Relaxed crystal structures

TmAgPb (P-62m), relaxed in r2SCAN:
{"group": "P-62m", "cell": {"a": 7.454, "c": 4.46}, "sites": [["Tm", "3f", 0.4255, 0, 0], ["Ag", "3g", 0.7517, 0, 0.5], ["Pb", "1a", 0, 0, 0], ["Pb", "2d", "1/3", "2/3", 0.5]]}

NbRhPb (F-43m), relaxed in r2SCAN:
{"group": "F-43m", "cell": {"a": 6.253}, "sites": [["Nb", "4a", 0, 0, 0], ["Pb", "4b", 0.5, 0.5, 0.5], ["Rh", "4c", 0.25, 0.25, 0.25]]}
